Relaxed structures from a DFT study of the fcc Ir(111) / 1 atomic plane of hcp Ti(0001) / fcc Ir(111) junction

They can include metastable forms and reference structures, such as a clean host or a free molecule. Learned potentials proposed many of the starting structures, and made any amorphous part.

The stack (Ir160Ti13), relaxed in r2SCAN under constraints:
173
Lattice="10.7785 0 0 -5.3892 9.3345 0 0 0 36" pbc="T T F"
Ir 0 1.556 6.5
Ir 2.695 1.556 6.5
Ir 5.389 1.556 6.5
Ir 8.084 1.556 6.5
Ir -1.347 3.889 6.5
Ir 1.347 3.889 6.5
Ir 4.042 3.889 6.5
Ir 6.737 3.889 6.5
Ir -2.695 6.223 6.5
Ir 0 6.223 6.5
Ir 2.695 6.223 6.5
Ir 5.389 6.223 6.5
Ir -4.042 8.557 6.5
Ir -1.347 8.557 6.5
Ir 1.347 8.557 6.5
Ir 4.042 8.557 6.5
Ir 1.347 0.778 8.73
Ir 4.042 0.778 8.73
Ir 6.737 0.778 8.73
Ir 9.431 0.778 8.73
Ir 0 3.111 8.73
Ir 2.695 3.111 8.73
Ir 5.389 3.111 8.73
Ir 8.084 3.111 8.73
Ir -1.347 5.445 8.73
Ir 1.347 5.445 8.73
Ir 4.042 5.445 8.73
Ir 6.737 5.445 8.73
Ir -2.695 7.779 8.73
Ir 0 7.779 8.73
Ir 2.695 7.779 8.73
Ir 5.389 7.779 8.73
Ir 8.076 0.001 10.934
Ir 10.774 0 10.93
Ir -1.347 2.337 10.931
Ir 1.349 2.332 10.931
Ir 4.047 2.325 10.939
Ir 6.738 2.342 10.936
Ir -2.69 4.676 10.939
Ir 0.003 4.673 10.935
Ir 2.7 4.662 10.937
Ir 5.389 4.667 10.941
Ir -1.348 7.006 10.937
Ir 1.341 6.998 10.938
Ir 4.03 7.001 10.939
Ir 6.727 6.999 10.935
Ir -2.692 9.329 10.934
Ir 0.004 9.331 10.937
Ir 2.681 1.544 13.15
Ir -0.002 1.555 13.159
Ir 5.408 1.553 13.166
Ir 8.094 1.568 13.152
Ir -1.332 3.885 13.151
Ir 1.352 3.872 13.154
Ir 4.055 3.857 13.165
Ir 6.755 3.915 13.164
Ir -2.708 6.241 13.165
Ir -0.016 6.215 13.167
Ir 2.68 6.204 13.166
Ir 5.353 6.228 13.162
Ir 1.36 8.55 13.166
Ir -4.061 8.561 13.151
Ir -1.351 8.572 13.165
Ir 4.037 8.572 13.152
Ir 5.477 3.101 15.426
Ir 3.99 5.375 15.428
Ir 6.697 5.522 15.425
Ir 1.332 0.745 15.47
Ir 4.088 0.782 15.463
Ir 6.747 0.752 15.459
Ir 9.407 0.809 15.47
Ir 0.039 3.117 15.468
Ir 2.72 3.06 15.458
Ir 8.119 3.158 15.46
Ir -1.383 5.487 15.464
Ir 1.316 5.45 15.457
Ir 2.675 7.732 15.464
Ir -2.682 7.801 15.454
Ir -0.001 7.78 15.518
Ir 5.333 7.784 15.46
Ti 5.448 0.166 17.584
Ti 2.766 1.173 17.583
Ti -0.005 1.563 17.584
Ti 7.755 1.829 17.584
Ti 4.425 3.359 17.584
Ti 1.769 4.063 17.584
Ti -0.977 4.185 17.584
Ti 7.086 4.51 17.585
Ti 4.731 6.19 17.583
Ti 1.431 6.886 17.584
Ti -1.513 7.001 17.584
Ti -4.107 8.162 17.584
Ti 3.643 8.705 17.584
Ir -0.006 7.782 19.65
Ir 1.329 0.747 19.697
Ir 4.084 0.785 19.704
Ir 6.742 0.756 19.711
Ir 9.403 0.811 19.698
Ir 0.035 3.118 19.701
Ir 2.716 3.062 19.71
Ir 5.472 3.104 19.745
Ir 8.114 3.16 19.709
Ir 3.985 5.378 19.737
Ir -1.388 5.489 19.703
Ir 1.311 5.452 19.709
Ir 6.692 5.524 19.743
Ir 2.67 7.736 19.705
Ir -2.686 7.803 19.714
Ir 5.329 7.787 19.706
Ir 2.677 1.546 22.017
Ir -0.006 1.557 22.009
Ir 5.404 1.556 22.002
Ir 8.09 1.571 22.016
Ir -1.336 3.887 22.016
Ir 1.348 3.874 22.014
Ir 4.05 3.86 22.003
Ir 6.751 3.917 22.005
Ir -2.713 6.244 22.002
Ir -0.021 6.217 22.001
Ir 2.676 6.207 22.001
Ir 5.348 6.23 22.005
Ir -4.065 8.563 22.016
Ir -1.355 8.574 22.002
Ir 1.356 8.552 22.001
Ir 4.033 8.574 22.016
Ir 5.389 -0.001 24.23
Ir 8.072 0.003 24.233
Ir 10.77 0.002 24.237
Ir -1.351 2.34 24.237
Ir 1.345 2.334 24.236
Ir 4.043 2.328 24.228
Ir 6.734 2.344 24.232
Ir -2.694 4.679 24.228
Ir -0.001 4.675 24.233
Ir 2.696 4.664 24.231
Ir 5.385 4.67 24.227
Ir -1.353 7.008 24.23
Ir 1.337 7.001 24.229
Ir 4.026 7.003 24.228
Ir 6.723 7.002 24.232
Ir -2.697 9.331 24.233
Ir 1.343 0.78 26.437
Ir 4.037 0.78 26.437
Ir 6.732 0.78 26.437
Ir 9.427 0.78 26.437
Ir -0.004 3.114 26.437
Ir 2.69 3.114 26.437
Ir 5.385 3.114 26.437
Ir 8.079 3.114 26.437
Ir -1.352 5.447 26.437
Ir 1.343 5.447 26.437
Ir 4.037 5.447 26.437
Ir 6.732 5.447 26.437
Ir -2.699 7.781 26.437
Ir -0.004 7.781 26.437
Ir 2.69 7.781 26.437
Ir 5.385 7.781 26.437
Ir -0.004 1.558 28.667
Ir 2.69 1.558 28.667
Ir 5.385 1.558 28.667
Ir 8.079 1.558 28.667
Ir -1.352 3.892 28.667
Ir 1.343 3.892 28.667
Ir 4.037 3.892 28.667
Ir 6.732 3.892 28.667
Ir -2.699 6.225 28.667
Ir -0.004 6.225 28.667
Ir 2.69 6.225 28.667
Ir 5.385 6.225 28.667
Ir -4.046 8.559 28.667
Ir -1.352 8.559 28.667
Ir 1.343 8.559 28.667
Ir 4.037 8.559 28.667

The stack (Ir160Ti13), relaxed in r2SCAN under constraints:
173
Lattice="10.7785 0 0 -5.3892 9.3345 0 0 0 36" pbc="T T F"
Ir 0 1.556 6.5
Ir 2.695 1.556 6.5
Ir 5.389 1.556 6.5
Ir 8.084 1.556 6.5
Ir -1.347 3.889 6.5
Ir 1.347 3.889 6.5
Ir 4.042 3.889 6.5
Ir 6.737 3.889 6.5
Ir -2.695 6.223 6.5
Ir 0 6.223 6.5
Ir 2.695 6.223 6.5
Ir 5.389 6.223 6.5
Ir -4.042 8.557 6.5
Ir -1.347 8.557 6.5
Ir 1.347 8.557 6.5
Ir 4.042 8.557 6.5
Ir 1.347 0.778 8.73
Ir 4.042 0.778 8.73
Ir 6.737 0.778 8.73
Ir 9.431 0.778 8.73
Ir 0 3.111 8.73
Ir 2.695 3.111 8.73
Ir 5.389 3.111 8.73
Ir 8.084 3.111 8.73
Ir -1.347 5.445 8.73
Ir 1.347 5.445 8.73
Ir 4.042 5.445 8.73
Ir 6.737 5.445 8.73
Ir -2.695 7.779 8.73
Ir 0 7.779 8.73
Ir 2.695 7.779 8.73
Ir 5.389 7.779 8.73
Ir 2.693 0.004 10.93
Ir 5.387 0.008 10.936
Ir 1.342 2.34 10.934
Ir 4.036 2.343 10.939
Ir 6.736 2.334 10.941
Ir 9.424 2.328 10.936
Ir -2.684 4.667 10.939
Ir 0.004 4.665 10.937
Ir 2.694 4.673 10.938
Ir 5.397 4.665 10.936
Ir -4.039 7 10.93
Ir -1.342 7.002 10.935
Ir 1.342 6.998 10.938
Ir 4.039 6.995 10.935
Ir 2.689 9.326 10.94
Ir 5.386 9.332 10.931
Ir -0.007 1.539 13.153
Ir 8.069 1.525 13.164
Ir 2.677 1.55 13.151
Ir 5.366 1.583 13.162
Ir -1.337 3.871 13.166
Ir 1.359 3.88 13.166
Ir 4.05 3.908 13.165
Ir 6.769 3.893 13.164
Ir -2.693 6.239 13.151
Ir -0.016 6.215 13.166
Ir 2.693 6.239 13.166
Ir 5.405 6.226 13.153
Ir 4.052 8.545 13.151
Ir -4.044 8.557 13.159
Ir -1.361 8.569 13.151
Ir 1.324 8.556 13.165
Ir 6.648 0.771 15.425
Ir 8.134 3.041 15.427
Ir 5.424 3.19 15.425
Ir 9.405 0.725 15.461
Ir 1.307 0.781 15.47
Ir 4.007 0.824 15.458
Ir 0.028 3.114 15.457
Ir 2.725 3.151 15.464
Ir -1.329 5.399 15.463
Ir 1.345 5.445 15.518
Ir 4.023 5.467 15.456
Ir 6.792 5.45 15.46
Ir 5.402 7.743 15.47
Ir -2.673 7.809 15.47
Ir -0.014 7.755 15.455
Ir 2.641 7.786 15.464
Ti 7.711 0.979 17.585
Ti -0.404 1.705 17.584
Ti 2.359 1.829 17.584
Ti 5.079 2.157 17.583
Ti 7.404 3.849 17.584
Ti -0.106 4.532 17.584
Ti 2.845 4.653 17.584
Ti 5.45 5.795 17.584
Ti -2.302 6.371 17.583
Ti 1.27 7.144 17.584
Ti 3.965 8.123 17.584
Ti -4.048 8.556 17.584
Ti -1.022 8.825 17.584
Ir 1.338 5.446 19.649
Ir 9.399 0.727 19.708
Ir 1.301 0.783 19.697
Ir 4 0.826 19.708
Ir 6.641 0.772 19.741
Ir 8.126 3.042 19.744
Ir 0.02 3.115 19.712
Ir 2.717 3.153 19.705
Ir 5.417 3.192 19.74
Ir -1.336 5.399 19.704
Ir 4.017 5.469 19.711
Ir 6.786 5.451 19.709
Ir 5.397 7.744 19.699
Ir -2.679 7.81 19.698
Ir -0.02 7.755 19.711
Ir 2.635 7.788 19.703
Ir -0.014 1.54 22.015
Ir 8.063 1.525 22.004
Ir 2.671 1.552 22.016
Ir 5.36 1.584 22.004
Ir -1.343 3.872 22.003
Ir 1.353 3.881 22.002
Ir 4.044 3.91 22.002
Ir 6.763 3.894 22.004
Ir -2.699 6.24 22.017
Ir -0.023 6.216 22.002
Ir 2.687 6.24 22.001
Ir 5.399 6.227 22.014
Ir 4.046 8.546 22.016
Ir -4.05 8.558 22.009
Ir -1.367 8.571 22.015
Ir 1.318 8.557 22.002
Ir 2.687 0.005 24.237
Ir 5.38 0.009 24.231
Ir 1.336 2.341 24.233
Ir 4.029 2.344 24.228
Ir 6.73 2.335 24.226
Ir 9.418 2.329 24.231
Ir -2.691 4.668 24.229
Ir -0.002 4.666 24.23
Ir 2.687 4.674 24.23
Ir 5.39 4.666 24.232
Ir -1.348 7.003 24.233
Ir 1.336 6.999 24.229
Ir 4.032 6.996 24.233
Ir 6.733 7.001 24.237
Ir 2.683 9.327 24.228
Ir 5.38 9.333 24.237
Ir 1.341 0.779 26.437
Ir 4.035 0.779 26.437
Ir 6.73 0.779 26.437
Ir 9.425 0.779 26.437
Ir -0.006 3.113 26.437
Ir 2.688 3.113 26.437
Ir 5.383 3.113 26.437
Ir 8.077 3.113 26.437
Ir -1.354 5.446 26.437
Ir 1.341 5.446 26.437
Ir 4.035 5.446 26.437
Ir 6.73 5.446 26.437
Ir -2.701 7.78 26.437
Ir -0.006 7.78 26.437
Ir 2.688 7.78 26.437
Ir 5.383 7.78 26.437
Ir -0.006 1.557 28.667
Ir 2.688 1.557 28.667
Ir 5.383 1.557 28.667
Ir 8.077 1.557 28.667
Ir -1.354 3.891 28.667
Ir 1.341 3.891 28.667
Ir 4.035 3.891 28.667
Ir 6.73 3.891 28.667
Ir -2.701 6.224 28.667
Ir -0.006 6.224 28.667
Ir 2.688 6.224 28.667
Ir 5.383 6.224 28.667
Ir -4.048 8.558 28.667
Ir -1.354 8.558 28.667
Ir 1.341 8.558 28.667
Ir 4.035 8.558 28.667

The stack (Ir160Ti13), relaxed in r2SCAN under constraints:
173
Lattice="10.7785 0 0 -5.3892 9.3345 0 0 0 36" pbc="T T F"
Ir 1.22 2.202 6.5
Ir 3.915 2.202 6.5
Ir 6.61 2.202 6.5
Ir 9.304 2.202 6.5
Ir -0.127 4.536 6.5
Ir 2.568 4.536 6.5
Ir 5.262 4.536 6.5
Ir 7.957 4.536 6.5
Ir -1.474 6.87 6.5
Ir 1.22 6.87 6.5
Ir 3.915 6.87 6.5
Ir 6.61 6.87 6.5
Ir -2.822 9.203 6.5
Ir -0.127 9.203 6.5
Ir 2.568 9.203 6.5
Ir 5.262 9.203 6.5
Ir -0.127 1.425 8.73
Ir 2.568 1.425 8.73
Ir 5.262 1.425 8.73
Ir 7.957 1.425 8.73
Ir -1.474 3.758 8.73
Ir 1.22 3.758 8.73
Ir 3.915 3.758 8.73
Ir 6.61 3.758 8.73
Ir -2.822 6.092 8.73
Ir -0.127 6.092 8.73
Ir 2.568 6.092 8.73
Ir 5.262 6.092 8.73
Ir -4.169 8.425 8.73
Ir -1.474 8.425 8.73
Ir 1.22 8.425 8.73
Ir 3.915 8.425 8.73
Ir 1.224 0.645 10.937
Ir 3.918 0.644 10.937
Ir 6.621 0.655 10.933
Ir 9.309 0.655 10.936
Ir -0.133 2.975 10.941
Ir 2.56 2.976 10.936
Ir 5.26 2.979 10.934
Ir 7.961 2.984 10.939
Ir -1.474 5.312 10.938
Ir 1.212 5.312 10.934
Ir 3.91 5.315 10.927
Ir 6.61 5.316 10.937
Ir -2.821 7.646 10.942
Ir -0.128 7.651 10.934
Ir 2.565 7.653 10.931
Ir 5.26 7.653 10.936
Ir 3.9 2.211 13.146
Ir 2.565 4.537 13.15
Ir 1.222 6.864 13.148
Ir 6.587 6.866 13.147
Ir -0.097 9.221 13.141
Ir 1.22 2.194 13.168
Ir 6.595 2.22 13.162
Ir 9.285 2.205 13.175
Ir -0.126 4.528 13.158
Ir 5.242 4.539 13.15
Ir 7.941 4.554 13.173
Ir -1.473 6.864 13.168
Ir 3.903 6.859 13.152
Ir -2.799 9.192 13.171
Ir 2.581 9.197 13.159
Ir 5.269 9.196 13.162
Ir 1.181 3.719 15.428
Ir 6.616 3.767 15.428
Ir -1.373 8.414 15.364
Ir 3.941 8.451 15.435
Ir -0.144 1.423 15.514
Ir 2.538 1.369 15.485
Ir 5.27 1.448 15.459
Ir 7.936 1.431 15.522
Ir 3.879 3.736 15.468
Ir -1.499 3.765 15.534
Ir -0.155 6.049 15.464
Ir -2.826 6.113 15.491
Ir 2.522 6.094 15.468
Ir 5.231 6.088 15.455
Ir -4.158 8.431 15.457
Ir 1.26 8.446 15.453
Ti 5.243 4.405 17.54
Ti 2.319 4.514 17.545
Ti 6.479 6.906 17.546
Ti 6.17 0.484 17.603
Ti 9.053 0.496 17.623
Ti 1.074 0.604 17.626
Ti 3.756 1.98 17.556
Ti 7.71 3.011 17.629
Ti -0.144 3.115 17.633
Ti -1.624 5.545 17.619
Ti 0.789 7.038 17.57
Ti 3.677 7.024 17.551
Ti -2.199 8.435 17.587
Ir 3.89 3.754 19.64
Ir 2.547 6.088 19.649
Ir -0.159 1.431 19.72
Ir 2.562 1.403 19.682
Ir 7.909 1.426 19.708
Ir 5.232 1.47 19.711
Ir -1.51 3.783 19.705
Ir 1.227 3.752 19.745
Ir 6.57 3.801 19.743
Ir -2.851 6.148 19.69
Ir -0.117 6.071 19.716
Ir 5.246 6.096 19.661
Ir -4.159 8.421 19.716
Ir 1.26 8.408 19.718
Ir 3.94 8.403 19.738
Ir -1.373 8.438 19.809
Ir 1.197 0.653 22.028
Ir 3.916 0.654 22.005
Ir 6.61 0.656 22.027
Ir 9.292 0.661 22.022
Ir -0.148 2.981 22.023
Ir 2.551 2.964 22.001
Ir 5.262 2.992 22.015
Ir 7.954 2.982 22.025
Ir -1.489 5.309 22.028
Ir 1.207 5.299 22.012
Ir 3.896 5.315 21.999
Ir 6.609 5.324 22.006
Ir -0.096 7.631 22.033
Ir -2.8 7.661 22.002
Ir 2.581 7.658 22.013
Ir 5.268 7.656 22.011
Ir 1.218 2.204 24.237
Ir 3.912 2.207 24.235
Ir 6.599 2.207 24.238
Ir 9.297 2.205 24.246
Ir -0.131 4.54 24.241
Ir 2.57 4.534 24.234
Ir 5.255 4.544 24.233
Ir 7.947 4.543 24.237
Ir -1.474 6.875 24.236
Ir 1.23 6.864 24.24
Ir 3.918 6.864 24.237
Ir 6.611 6.874 24.236
Ir -2.823 9.208 24.232
Ir -0.13 9.203 24.239
Ir 2.563 9.201 24.242
Ir 5.258 9.2 24.238
Ir -0.131 1.427 26.443
Ir 2.564 1.427 26.443
Ir 5.259 1.427 26.443
Ir 7.953 1.427 26.443
Ir -1.478 3.761 26.443
Ir 1.217 3.761 26.443
Ir 3.911 3.761 26.443
Ir 6.606 3.761 26.443
Ir -2.825 6.094 26.443
Ir -0.131 6.094 26.443
Ir 2.564 6.094 26.443
Ir 5.259 6.094 26.443
Ir -4.173 8.428 26.443
Ir -1.478 8.428 26.443
Ir 1.217 8.428 26.443
Ir 3.911 8.428 26.443
Ir 1.217 0.649 28.673
Ir 3.911 0.649 28.673
Ir 6.606 0.649 28.673
Ir 9.301 0.649 28.673
Ir -0.131 2.983 28.673
Ir 2.564 2.983 28.673
Ir 5.259 2.983 28.673
Ir 7.953 2.983 28.673
Ir -1.478 5.317 28.673
Ir 1.217 5.317 28.673
Ir 3.911 5.317 28.673
Ir 6.606 5.317 28.673
Ir -2.825 7.65 28.673
Ir -0.131 7.65 28.673
Ir 2.564 7.65 28.673
Ir 5.259 7.65 28.673

The stack (Ir160Ti13), relaxed in r2SCAN under constraints:
173
Lattice="10.7785 0 0 -5.3892 9.3345 0 0 0 36" pbc="T T F"
Ir 0 1.556 6.5
Ir 2.695 1.556 6.5
Ir 5.389 1.556 6.5
Ir 8.084 1.556 6.5
Ir -1.347 3.889 6.5
Ir 1.347 3.889 6.5
Ir 4.042 3.889 6.5
Ir 6.737 3.889 6.5
Ir -2.695 6.223 6.5
Ir 0 6.223 6.5
Ir 2.695 6.223 6.5
Ir 5.389 6.223 6.5
Ir -4.042 8.557 6.5
Ir -1.347 8.557 6.5
Ir 1.347 8.557 6.5
Ir 4.042 8.557 6.5
Ir 1.347 0.778 8.73
Ir 4.042 0.778 8.73
Ir 6.737 0.778 8.73
Ir 9.431 0.778 8.73
Ir 0 3.111 8.73
Ir 2.695 3.111 8.73
Ir 5.389 3.111 8.73
Ir 8.084 3.111 8.73
Ir -1.347 5.445 8.73
Ir 1.347 5.445 8.73
Ir 4.042 5.445 8.73
Ir 6.737 5.445 8.73
Ir -2.695 7.779 8.73
Ir 0 7.779 8.73
Ir 2.695 7.779 8.73
Ir 5.389 7.779 8.73
Ir 5.388 0.005 10.941
Ir 10.765 0 10.938
Ir 1.342 2.332 10.93
Ir 4.045 2.326 10.934
Ir 6.741 2.332 10.941
Ir 9.421 2.335 10.934
Ir -2.693 4.677 10.935
Ir 0 4.672 10.93
Ir 2.698 4.664 10.93
Ir 5.395 4.656 10.938
Ir -4.042 7.001 10.941
Ir -1.342 7.012 10.937
Ir 1.352 7.008 10.934
Ir 4.048 6.994 10.936
Ir -2.704 9.333 10.936
Ir 2.689 9.331 10.941
Ir -0.01 1.571 13.149
Ir 1.345 3.889 13.144
Ir 4.031 3.873 13.149
Ir 0.017 6.222 13.149
Ir 8.095 1.546 13.172
Ir 2.674 1.558 13.151
Ir 5.389 1.572 13.172
Ir -1.337 3.904 13.152
Ir 6.761 3.889 13.172
Ir 2.701 6.204 13.152
Ir 5.402 6.188 13.158
Ir -2.673 6.252 13.158
Ir 4.027 8.534 13.172
Ir -4.081 8.562 13.158
Ir -1.362 8.579 13.172
Ir 1.33 8.55 13.172
Ir 1.271 0.782 15.447
Ir 4.075 5.377 15.446
Ir 6.834 5.441 15.431
Ir -1.306 5.509 15.447
Ir 5.333 7.696 15.434
Ir -2.742 7.865 15.433
Ir 9.403 0.719 15.476
Ir 4.056 0.808 15.467
Ir 6.735 0.778 15.528
Ir 2.67 3.073 15.453
Ir 5.452 3.117 15.477
Ir 8.1 3.083 15.468
Ir -0.024 3.151 15.454
Ir 1.391 5.445 15.453
Ir -0.04 7.832 15.478
Ir 2.658 7.777 15.468
Ti 1.345 3.893 17.546
Ti 5.224 0.037 17.623
Ti 2.579 1.066 17.571
Ti -0.527 1.784 17.573
Ti 6.844 2.463 17.623
Ti 4.106 3.324 17.573
Ti -1.719 4.237 17.572
Ti 5.78 5.514 17.582
Ti 3.191 6.378 17.574
Ti 0.478 6.575 17.575
Ti -2.257 6.919 17.583
Ti -4.848 8.575 17.582
Ti 2.747 9.181 17.623
Ir 9.441 0.709 19.699
Ir 1.3 0.801 19.713
Ir 4.03 0.838 19.708
Ir 6.734 0.778 19.695
Ir 0.004 3.14 19.69
Ir 2.663 3.102 19.692
Ir 8.138 3.089 19.709
Ir 5.44 3.155 19.7
Ir 1.367 5.423 19.693
Ir 4.042 5.392 19.716
Ir -1.306 5.473 19.714
Ir 6.837 5.463 19.742
Ir 2.643 7.741 19.708
Ir 5.35 7.679 19.739
Ir -0.07 7.804 19.702
Ir -2.767 7.857 19.74
Ir 2.689 0.033 22.017
Ir 5.39 0.01 22.026
Ir 1.327 2.333 22.003
Ir 4.059 2.339 22.01
Ir 6.741 2.325 22.027
Ir 9.424 2.313 22.009
Ir -2.666 4.652 22.017
Ir 0.007 4.682 22.002
Ir 2.701 4.652 22.003
Ir 5.419 4.663 22.009
Ir -1.363 7.031 22.011
Ir 1.328 7.015 22.01
Ir 4.011 6.982 22.018
Ir 6.733 7.001 21.998
Ir 2.681 9.333 22.025
Ir 5.366 9.308 22.009
Ir 0.001 1.548 24.235
Ir 2.688 1.566 24.234
Ir 5.385 1.56 24.238
Ir 8.085 1.552 24.238
Ir -1.339 3.885 24.234
Ir 1.344 3.889 24.237
Ir 4.042 3.895 24.234
Ir 6.743 3.891 24.234
Ir -2.7 6.222 24.231
Ir -0.012 6.222 24.234
Ir 2.682 6.215 24.234
Ir 5.386 6.223 24.231
Ir 4.036 8.546 24.234
Ir -4.045 8.554 24.231
Ir -1.358 8.562 24.234
Ir 1.339 8.554 24.238
Ir 1.343 0.777 26.44
Ir 4.038 0.777 26.44
Ir 6.732 0.777 26.44
Ir 9.427 0.777 26.44
Ir -0.004 3.111 26.44
Ir 2.69 3.111 26.44
Ir 5.385 3.111 26.44
Ir 8.08 3.111 26.44
Ir -1.352 5.445 26.44
Ir 1.343 5.445 26.44
Ir 4.038 5.445 26.44
Ir 6.732 5.445 26.44
Ir -2.699 7.778 26.44
Ir -0.004 7.778 26.44
Ir 2.69 7.778 26.44
Ir 5.385 7.778 26.44
Ir 2.69 -0.001 28.671
Ir 5.385 -0.001 28.671
Ir 8.08 -0.001 28.671
Ir 10.774 -0.001 28.671
Ir 1.343 2.333 28.671
Ir 4.038 2.333 28.671
Ir 6.732 2.333 28.671
Ir 9.427 2.333 28.671
Ir -0.004 4.667 28.671
Ir 2.69 4.667 28.671
Ir 5.385 4.667 28.671
Ir 8.08 4.667 28.671
Ir -1.352 7 28.671
Ir 1.343 7 28.671
Ir 4.038 7 28.671
Ir 6.732 7 28.671

The stack (Ir160Ti13), relaxed in r2SCAN under constraints:
173
Lattice="10.7785 0 0 -5.3892 9.3345 0 0 0 36" pbc="T T F"
Ir 0 1.556 6.5
Ir 2.695 1.556 6.5
Ir 5.389 1.556 6.5
Ir 8.084 1.556 6.5
Ir -1.347 3.889 6.5
Ir 1.347 3.889 6.5
Ir 4.042 3.889 6.5
Ir 6.737 3.889 6.5
Ir -2.695 6.223 6.5
Ir 0 6.223 6.5
Ir 2.695 6.223 6.5
Ir 5.389 6.223 6.5
Ir -4.042 8.557 6.5
Ir -1.347 8.557 6.5
Ir 1.347 8.557 6.5
Ir 4.042 8.557 6.5
Ir 1.347 0.778 8.73
Ir 4.042 0.778 8.73
Ir 6.737 0.778 8.73
Ir 9.431 0.778 8.73
Ir 0 3.111 8.73
Ir 2.695 3.111 8.73
Ir 5.389 3.111 8.73
Ir 8.084 3.111 8.73
Ir -1.347 5.445 8.73
Ir 1.347 5.445 8.73
Ir 4.042 5.445 8.73
Ir 6.737 5.445 8.73
Ir -2.695 7.779 8.73
Ir 0 7.779 8.73
Ir 2.695 7.779 8.73
Ir 5.389 7.779 8.73
Ir 0.002 0.01 10.938
Ir 2.698 0.002 10.933
Ir 8.083 0.001 10.94
Ir 1.355 2.341 10.937
Ir 4.05 2.332 10.936
Ir 6.737 2.334 10.94
Ir 9.43 2.333 10.94
Ir -0.006 4.661 10.936
Ir 2.694 4.667 10.932
Ir 5.377 4.671 10.937
Ir 8.073 4.665 10.938
Ir -1.348 6.996 10.933
Ir 1.349 6.99 10.936
Ir 4.038 7.009 10.936
Ir 6.732 7.004 10.933
Ir 0.007 9.328 10.938
Ir -2.705 6.232 13.149
Ir -1.353 8.545 13.149
Ir -4.032 8.558 13.15
Ir 2.709 1.539 13.16
Ir 5.401 1.522 13.161
Ir 0.027 1.577 13.154
Ir 8.083 1.555 13.173
Ir -1.385 3.895 13.161
Ir 1.335 3.906 13.165
Ir 4.031 3.872 13.165
Ir 6.703 3.903 13.155
Ir -0.023 6.217 13.16
Ir 2.712 6.223 13.165
Ir 5.394 6.244 13.16
Ir 1.35 8.522 13.155
Ir 4.063 8.585 13.162
Ir 6.805 0.695 15.432
Ir 9.468 0.881 15.434
Ir 5.34 3.075 15.448
Ir 7.975 3.092 15.431
Ir -0.009 3.171 15.447
Ir 2.747 7.755 15.449
Ir 4.108 0.744 15.476
Ir 1.398 0.812 15.469
Ir 2.667 3.134 15.465
Ir -1.412 5.405 15.477
Ir 4.035 5.412 15.465
Ir 1.377 5.457 15.466
Ir 6.68 5.472 15.469
Ir 0.001 7.717 15.469
Ir -2.697 7.779 15.493
Ir 5.383 7.853 15.478
Ti 6.252 1.594 17.586
Ti 3.512 1.96 17.585
Ti 0.802 2.174 17.586
Ti -1.75 3.12 17.586
Ti 5.794 4.276 17.586
Ti 2.69 4.668 17.586
Ti -0.065 5.313 17.586
Ti -2.826 6.107 17.586
Ti 4.627 6.729 17.586
Ti 1.477 7.553 17.586
Ti -1.189 8.505 17.585
Ti -4.082 8.724 17.586
Ti 3.576 9.285 17.586
Ir 4.104 0.744 19.695
Ir 6.802 0.694 19.74
Ir 1.394 0.812 19.703
Ir 9.464 0.88 19.739
Ir 2.664 3.133 19.705
Ir 5.337 3.074 19.723
Ir 7.971 3.092 19.738
Ir -0.012 3.17 19.724
Ir -1.415 5.404 19.695
Ir 4.032 5.411 19.707
Ir 1.375 5.457 19.707
Ir 6.677 5.473 19.702
Ir -0.002 7.717 19.702
Ir -2.7 7.778 19.678
Ir 2.744 7.755 19.724
Ir 5.38 7.853 19.694
Ir 2.706 1.539 22.012
Ir 5.398 1.522 22.01
Ir 0.023 1.576 22.017
Ir 8.08 1.555 21.998
Ir -1.388 3.894 22.01
Ir 1.332 3.906 22.007
Ir 4.028 3.871 22.007
Ir 6.7 3.902 22.016
Ir -2.708 6.231 22.023
Ir -0.026 6.217 22.011
Ir 2.709 6.223 22.007
Ir 5.391 6.244 22.011
Ir -1.356 8.544 22.022
Ir 1.347 8.521 22.017
Ir -4.035 8.558 22.022
Ir 4.06 8.584 22.009
Ir -0.001 0.01 24.234
Ir 2.695 0.001 24.238
Ir 8.08 0.001 24.231
Ir 1.352 2.341 24.235
Ir 4.046 2.332 24.235
Ir 6.734 2.333 24.231
Ir 9.427 2.333 24.232
Ir -0.009 4.66 24.235
Ir 2.691 4.667 24.239
Ir 5.374 4.67 24.235
Ir 8.07 4.665 24.234
Ir -1.351 6.996 24.238
Ir 1.346 6.989 24.235
Ir 4.035 7.009 24.236
Ir 6.728 7.004 24.238
Ir 0.004 9.327 24.234
Ir 1.344 0.777 26.441
Ir 4.039 0.777 26.441
Ir 6.733 0.777 26.441
Ir 9.428 0.777 26.441
Ir -0.003 3.111 26.441
Ir 2.691 3.111 26.441
Ir 5.386 3.111 26.441
Ir 8.081 3.111 26.441
Ir -1.35 5.445 26.441
Ir 1.344 5.445 26.441
Ir 4.039 5.445 26.441
Ir 6.733 5.445 26.441
Ir -2.698 7.778 26.441
Ir -0.003 7.778 26.441
Ir 2.691 7.778 26.441
Ir 5.386 7.778 26.441
Ir -0.003 1.555 28.671
Ir 2.691 1.555 28.671
Ir 5.386 1.555 28.671
Ir 8.081 1.555 28.671
Ir -1.351 3.889 28.671
Ir 1.344 3.889 28.671
Ir 4.039 3.889 28.671
Ir 6.733 3.889 28.671
Ir -2.698 6.223 28.671
Ir -0.003 6.223 28.671
Ir 2.691 6.223 28.671
Ir 5.386 6.223 28.671
Ir -4.045 8.556 28.671
Ir -1.351 8.556 28.671
Ir 1.344 8.556 28.671
Ir 4.039 8.556 28.671
